Relaxed structures from a DFT study of O2 adsorbed on bare Ta(110)

They can include metastable forms and reference structures, such as a clean host or a free molecule. Learned potentials proposed many of the starting structures, and made any amorphous part.

A slab (O2Ta64), relaxed in r2SCAN+rVV10 with the first 32 atoms held:
66
Lattice="11.4097 0 0 -3.8032 10.7572 0 0 0 24" pbc="T T F"
Ta 0.951 1.345 5
Ta 3.803 1.345 5
Ta 6.656 1.345 5
Ta 9.508 1.345 5
Ta 0 4.034 5
Ta 2.852 4.034 5
Ta 5.705 4.034 5
Ta 8.557 4.034 5
Ta -0.951 6.723 5
Ta 1.902 6.723 5
Ta 4.754 6.723 5
Ta 7.606 6.723 5
Ta -1.902 9.412 5
Ta 0.951 9.412 5
Ta 3.803 9.412 5
Ta 6.656 9.412 5
Ta 0 0 7.329
Ta 2.852 0 7.329
Ta 5.705 0 7.329
Ta 8.557 0 7.329
Ta -0.951 2.689 7.329
Ta 1.902 2.689 7.329
Ta 4.754 2.689 7.329
Ta 7.606 2.689 7.329
Ta -1.902 5.379 7.329
Ta 0.951 5.379 7.329
Ta 3.803 5.379 7.329
Ta 6.656 5.379 7.329
Ta -2.852 8.068 7.329
Ta 0 8.068 7.329
Ta 2.852 8.068 7.329
Ta 5.705 8.068 7.329
Ta 0.008 4.024 9.621
Ta 8.575 4.02 9.649
Ta -0.943 6.718 9.643
Ta 1.913 6.72 9.62
Ta 7.616 6.724 9.633
Ta -1.9 9.404 9.633
Ta 0.969 9.401 9.649
Ta 6.646 9.419 9.629
Ta 0.971 1.344 9.652
Ta 3.822 1.327 9.667
Ta 6.674 1.331 9.654
Ta 9.523 1.343 9.655
Ta 2.866 4.025 9.731
Ta 5.728 4.022 9.667
Ta 4.761 6.705 9.652
Ta 3.809 9.399 9.654
Ta 0.009 0.003 11.85
Ta 8.544 0.008 11.866
Ta 4.913 2.578 11.935
Ta 7.674 2.665 11.917
Ta 6.773 5.368 11.914
Ta 9.464 5.43 11.86
Ta -0.063 8.093 11.861
Ta 5.706 8.058 11.85
Ta 8.519 8.096 11.877
Ta -0.902 10.649 11.914
Ta 1.946 10.702 11.917
Ta 2.104 2.498 11.957
Ta -0.835 2.746 11.959
Ta 1.05 5.307 11.989
Ta 4.05 5.253 11.958
Ta 2.839 7.941 11.958
O 0.699 3.592 13.007
O 2.549 6.213 13.007

A slab (O2Ta64), relaxed in r2SCAN+rVV10 with the first 32 atoms held:
66
Lattice="11.4097 0 0 -3.8032 10.7572 0 0 0 24" pbc="T T F"
Ta 0.951 1.345 5
Ta 3.803 1.345 5
Ta 6.656 1.345 5
Ta 9.508 1.345 5
Ta 0 4.034 5
Ta 2.852 4.034 5
Ta 5.705 4.034 5
Ta 8.557 4.034 5
Ta -0.951 6.723 5
Ta 1.902 6.723 5
Ta 4.754 6.723 5
Ta 7.606 6.723 5
Ta -1.902 9.412 5
Ta 0.951 9.412 5
Ta 3.803 9.412 5
Ta 6.656 9.412 5
Ta 0 0 7.329
Ta 2.852 0 7.329
Ta 5.705 0 7.329
Ta 8.557 0 7.329
Ta -0.951 2.689 7.329
Ta 1.902 2.689 7.329
Ta 4.754 2.689 7.329
Ta 7.606 2.689 7.329
Ta -1.902 5.379 7.329
Ta 0.951 5.379 7.329
Ta 3.803 5.379 7.329
Ta 6.656 5.379 7.329
Ta -2.852 8.068 7.329
Ta 0 8.068 7.329
Ta 2.852 8.068 7.329
Ta 5.705 8.068 7.329
Ta 9.499 1.338 9.642
Ta 0.005 4.03 9.637
Ta 2.837 4.047 9.648
Ta 5.694 4.048 9.642
Ta 8.565 4.027 9.624
Ta -0.952 6.723 9.638
Ta 4.744 6.732 9.633
Ta 7.607 6.726 9.643
Ta -1.924 9.414 9.648
Ta 3.787 9.419 9.648
Ta 6.644 9.429 9.643
Ta 0.939 1.347 9.65
Ta 3.78 1.365 9.679
Ta 6.63 1.358 9.663
Ta 1.897 6.743 9.67
Ta 0.934 9.434 9.703
Ta 2.696 0.043 11.919
Ta 1.874 2.738 11.889
Ta 7.614 2.709 11.854
Ta 10.462 2.651 11.87
Ta 4.702 2.828 11.926
Ta -1.868 5.335 11.873
Ta 6.744 5.329 11.853
Ta 0.937 5.417 11.86
Ta 5.697 8.003 11.932
Ta 8.554 8.025 11.907
Ta -0.124 8.102 11.898
Ta 7.561 10.716 11.897
Ta 5.478 0.211 11.977
Ta 3.786 5.481 11.961
Ta 2.705 8.246 12.013
Ta 4.649 10.751 11.951
O 4.18 7.189 13.007
O 3.134 9.945 13.023

A slab (O2Ta64), relaxed in r2SCAN+rVV10 with the first 32 atoms held:
66
Lattice="11.4097 0 0 -3.8032 10.7572 0 0 0 24" pbc="T T F"
Ta 0.95 1.34 5
Ta 3.8 1.34 5
Ta 6.66 1.34 5
Ta 9.51 1.34 5
Ta 0 4.03 5
Ta 2.85 4.03 5
Ta 5.7 4.03 5
Ta 8.56 4.03 5
Ta -0.95 6.72 5
Ta 1.9 6.72 5
Ta 4.75 6.72 5
Ta 7.61 6.72 5
Ta -1.9 9.41 5
Ta 0.95 9.41 5
Ta 3.8 9.41 5
Ta 6.66 9.41 5
Ta 0 0 7.33
Ta 2.85 0 7.33
Ta 5.7 0 7.33
Ta 8.56 0 7.33
Ta -0.95 2.69 7.33
Ta 1.9 2.69 7.33
Ta 4.75 2.69 7.33
Ta 7.61 2.69 7.33
Ta -1.9 5.38 7.33
Ta 0.95 5.38 7.33
Ta 3.8 5.38 7.33
Ta 6.66 5.38 7.33
Ta -2.85 8.07 7.33
Ta 0 8.07 7.33
Ta 2.85 8.07 7.33
Ta 5.7 8.07 7.33
Ta 0.952 1.338 9.634
Ta 3.821 1.335 9.649
Ta 9.498 1.353 9.63
Ta -0.943 6.715 9.622
Ta 7.624 6.711 9.649
Ta -1.894 9.409 9.645
Ta 0.962 9.411 9.622
Ta 6.664 9.415 9.633
Ta 6.661 1.334 9.654
Ta 0.019 4.035 9.653
Ta 2.871 4.018 9.668
Ta 5.723 4.023 9.654
Ta 8.571 4.034 9.655
Ta 1.914 6.716 9.732
Ta 4.777 6.713 9.668
Ta 3.81 9.396 9.653
Ta 2.788 0.027 11.862
Ta 11.371 0.029 11.879
Ta 1.95 2.584 11.915
Ta 4.799 2.636 11.918
Ta -0.942 2.693 11.851
Ta 7.593 2.7 11.867
Ta 3.962 5.269 11.936
Ta 6.722 5.356 11.917
Ta 5.822 8.059 11.915
Ta 8.512 8.12 11.862
Ta 4.754 10.749 11.851
Ta 1.152 5.189 11.958
Ta -1.788 5.435 11.959
Ta 3.099 7.944 11.958
Ta 0.099 8 11.991
Ta 1.888 10.634 11.959
O -0.255 6.284 13.007
O 1.598 8.905 13.007

A slab (O2Ta64), relaxed in rev-vdW-DF2 with the first 32 atoms held:
66
Lattice="11.4314 0 0 -3.8105 10.7776 0 0 0 24.0456" pbc="T T F"
Ta 0.953 1.348 5.009
Ta 3.81 1.348 5.009
Ta 6.669 1.348 5.009
Ta 9.526 1.348 5.009
Ta 0 4.042 5.009
Ta 2.857 4.042 5.009
Ta 5.716 4.042 5.009
Ta 8.573 4.042 5.009
Ta -0.953 6.736 5.009
Ta 1.906 6.736 5.009
Ta 4.763 6.736 5.009
Ta 7.621 6.736 5.009
Ta -1.906 9.43 5.009
Ta 0.953 9.43 5.009
Ta 3.81 9.43 5.009
Ta 6.669 9.43 5.009
Ta 0 0 7.343
Ta 2.857 0 7.343
Ta 5.716 0 7.343
Ta 8.573 0 7.343
Ta -0.953 2.694 7.343
Ta 1.906 2.694 7.343
Ta 4.763 2.694 7.343
Ta 7.621 2.694 7.343
Ta -1.906 5.389 7.343
Ta 0.953 5.389 7.343
Ta 3.81 5.389 7.343
Ta 6.669 5.389 7.343
Ta -2.857 8.083 7.343
Ta 0 8.083 7.343
Ta 2.857 8.083 7.343
Ta 5.716 8.083 7.343
Ta 8.581 4.034 9.645
Ta 0.944 1.348 9.665
Ta 9.52 1.338 9.659
Ta 3.79 1.367 9.692
Ta 6.643 1.359 9.681
Ta 0.006 4.037 9.653
Ta 2.846 4.054 9.663
Ta 5.704 4.056 9.663
Ta -0.951 6.735 9.657
Ta 4.753 6.745 9.661
Ta 7.621 6.739 9.665
Ta 1.902 6.756 9.688
Ta -1.923 9.431 9.665
Ta 3.792 9.437 9.675
Ta 6.656 9.443 9.666
Ta 0.937 9.453 9.72
Ta 2.716 0.042 11.933
Ta 1.884 2.743 11.903
Ta 7.631 2.703 11.872
Ta 10.482 2.654 11.886
Ta 4.716 2.818 11.938
Ta -1.868 5.347 11.891
Ta 6.759 5.337 11.871
Ta 0.947 5.426 11.878
Ta 8.578 8.043 11.919
Ta -0.107 8.116 11.915
Ta 7.581 10.736 11.91
Ta 5.503 0.199 11.992
Ta 3.801 5.48 11.982
Ta 5.718 8.012 11.956
Ta 2.722 8.252 12.039
Ta 4.672 10.764 11.972
O 4.199 7.187 13.047
O 3.156 9.955 13.064

A slab (O2Ta64), relaxed in vdW-DF2 with the first 32 atoms held:
66
Lattice="11.7143 0 0 -3.9048 11.0444 0 0 0 24.6408" pbc="T T F"
Ta 0.976 1.381 5.133
Ta 3.905 1.381 5.133
Ta 6.834 1.381 5.133
Ta 9.762 1.381 5.133
Ta 0 4.142 5.133
Ta 2.928 4.142 5.133
Ta 5.857 4.142 5.133
Ta 8.786 4.142 5.133
Ta -0.976 6.902 5.133
Ta 1.953 6.902 5.133
Ta 4.881 6.902 5.133
Ta 7.809 6.902 5.133
Ta -1.953 9.663 5.133
Ta 0.976 9.663 5.133
Ta 3.905 9.663 5.133
Ta 6.834 9.663 5.133
Ta 0 0 7.525
Ta 2.928 0 7.525
Ta 5.857 0 7.525
Ta 8.786 0 7.525
Ta -0.976 2.761 7.525
Ta 1.953 2.761 7.525
Ta 4.881 2.761 7.525
Ta 7.809 2.761 7.525
Ta -1.953 5.523 7.525
Ta 0.976 5.523 7.525
Ta 3.905 5.523 7.525
Ta 6.834 5.523 7.525
Ta -2.928 8.283 7.525
Ta 0 8.283 7.525
Ta 2.928 8.283 7.525
Ta 5.857 8.283 7.525
Ta 0.964 1.38 9.908
Ta 3.881 1.402 9.936
Ta 6.807 1.393 9.922
Ta 9.756 1.372 9.897
Ta 0.006 4.136 9.894
Ta 8.793 4.134 9.883
Ta 2.915 4.154 9.901
Ta 5.845 4.157 9.898
Ta -0.977 6.901 9.894
Ta 1.949 6.922 9.927
Ta 4.871 6.912 9.893
Ta 7.811 6.907 9.901
Ta -1.976 9.662 9.904
Ta 3.885 9.668 9.909
Ta 6.821 9.678 9.903
Ta 0.959 9.687 9.965
Ta 2.764 0.038 12.223
Ta 10.737 2.714 12.178
Ta 1.929 2.816 12.192
Ta 7.822 2.775 12.162
Ta 4.834 2.913 12.23
Ta -1.916 5.476 12.181
Ta 6.928 5.471 12.157
Ta 0.968 5.562 12.167
Ta 5.858 8.213 12.249
Ta 8.774 8.235 12.213
Ta -0.12 8.311 12.206
Ta 7.745 10.991 12.205
Ta 5.608 0.229 12.276
Ta 3.885 5.628 12.27
Ta 2.762 8.474 12.325
Ta 4.779 11.036 12.26
O 4.271 7.388 13.326
O 3.202 10.226 13.341

A slab (O2Ta64), relaxed in RPBE with the first 32 atoms held:
66
Lattice="11.5683 0 0 -3.8561 10.9067 0 0 0 24.3336" pbc="T T F"
Ta 0.964 1.364 5.069
Ta 3.856 1.364 5.069
Ta 6.748 1.364 5.069
Ta 9.64 1.364 5.069
Ta 0 4.09 5.069
Ta 2.892 4.09 5.069
Ta 5.784 4.09 5.069
Ta 8.676 4.09 5.069
Ta -0.964 6.816 5.069
Ta 1.928 6.816 5.069
Ta 4.82 6.816 5.069
Ta 7.712 6.816 5.069
Ta -1.928 9.543 5.069
Ta 0.964 9.543 5.069
Ta 3.856 9.543 5.069
Ta 6.748 9.543 5.069
Ta 0 0 7.431
Ta 2.892 0 7.431
Ta 5.784 0 7.431
Ta 8.676 0 7.431
Ta -0.964 2.726 7.431
Ta 1.928 2.726 7.431
Ta 4.82 2.726 7.431
Ta 7.712 2.726 7.431
Ta -1.928 5.454 7.431
Ta 0.964 5.454 7.431
Ta 3.856 5.454 7.431
Ta 6.748 5.454 7.431
Ta -2.892 8.18 7.431
Ta 0 8.18 7.431
Ta 2.892 8.18 7.431
Ta 5.784 8.18 7.431
Ta 0.953 1.364 9.787
Ta 3.835 1.383 9.813
Ta 6.723 1.377 9.795
Ta 9.631 1.355 9.777
Ta 0.005 4.086 9.773
Ta 2.88 4.105 9.783
Ta 5.773 4.105 9.774
Ta 8.684 4.084 9.761
Ta -0.964 6.816 9.773
Ta 1.924 6.838 9.803
Ta 4.81 6.826 9.769
Ta 7.713 6.819 9.777
Ta -1.95 9.543 9.785
Ta 0.947 9.565 9.833
Ta 3.837 9.552 9.78
Ta 6.733 9.555 9.78
Ta 7.722 2.741 12.007
Ta 10.606 2.686 12.023
Ta 1.909 2.777 12.039
Ta -1.892 5.413 12.027
Ta 6.839 5.402 12
Ta 0.956 5.492 12.011
Ta -0.109 8.213 12.046
Ta 7.662 10.858 12.044
Ta 2.744 0.04 12.07
Ta 5.565 0.202 12.124
Ta 4.777 2.862 12.072
Ta 3.844 5.564 12.118
Ta 5.775 8.103 12.088
Ta 8.669 8.137 12.057
Ta 4.711 10.898 12.104
Ta 2.757 8.363 12.17
O 4.236 7.285 13.194
O 3.182 10.084 13.206
